Trigonal CaPbWO6 from first principles

CaPbWO6 was derived from SrPbTeO6 (P312; itself a constructed crystal) by replacing Te by W, then replacing Sr by Ca.

r2SCAN: meta-GGA DFT (our DFT code), gave the structure
HSE06: hybrid DFT (our DFT code), at the r2SCAN geometry
PBEsol: plane-wave DFT (our DFT code), relaxed for itself
PET-MAD-S 1.6: machine-learned potential, relaxed for itself

Computing times, on virtual CPUs of a shared AMD EPYC server
Method | k-points | One run
r2SCAN (our DFT code) | 5×5×5 | 31 s on 1 CPU
PBEsol (our DFT code) | 5×5×5 | 24 s on 1 CPU
r2SCAN+rVV10 (our DFT code) | 5×5×5 | 27 s on 2 CPUs
HLE17 (VASP) | 5×5×5 | not given
HISS (our DFT code) | 3×3×3 | 47 s on 1 CPU
HSE06 (our DFT code) | 3×3×3 | 36 s on 1 CPU
PET-MAD-S 1.6 | n/a | under 1 s on 1 CPU
One run is the wall time to compute the 9-atom cell from scratch, at fixed geometry with those k-points, plus any analysis of its bands, orbitals and charges, which differs between methods.

Spin-orbit coupling is left out of the properties listed below, though the crystal holds Pb and W.

The crystal is trigonal, P312 (No. 149), with a = 5.433 Å, c = 4.916 Å. Its sites are O 6l (0.6495, 0.0327, 0.277); Ca 1a (0, 0, 0); W 1f (2/3, 1/3, 1/2); Pb 1d (1/3, 2/3, 1/2). Ca has 6 O at 2.42 Å; Pb has 6 O at 2.17 Å; W has 6 O at 1.93 Å.

Property | Method and value
Band gap (eV) | r2SCAN gives 2.01, HSE06 gives 2.94, PBEsol gives 1.59
Formation energy (eV/atom) | r2SCAN gives −2.083, PBEsol gives −1.963
Volume per atom (Å³) | r2SCAN gives 13.96, PBEsol gives 13.91, PET-MAD-S 1.6 gives 13.93
Bulk modulus (GPa) | PBEsol gives 91, PET-MAD-S 1.6 gives 99
Harmonic-mean electron mass (m_e) | r2SCAN gives 0.529, PBEsol gives 0.476
Harmonic-mean hole mass (m_e) | r2SCAN gives 4.03
Long-wavelength refractive index | r2SCAN gives 2.22, PBEsol gives 2.35

In r2SCAN the gap is indirect; the valence edge is mainly O p; the conduction edge is mainly W d, O p and Pb s. HLE17 in the program VASP disagrees on the harmonic-mean electron mass, giving 0.684 m_e.

At 0 K, r2SCAN finds it unstable, with imaginary vibration at the zone centre (down to 31i cm⁻¹).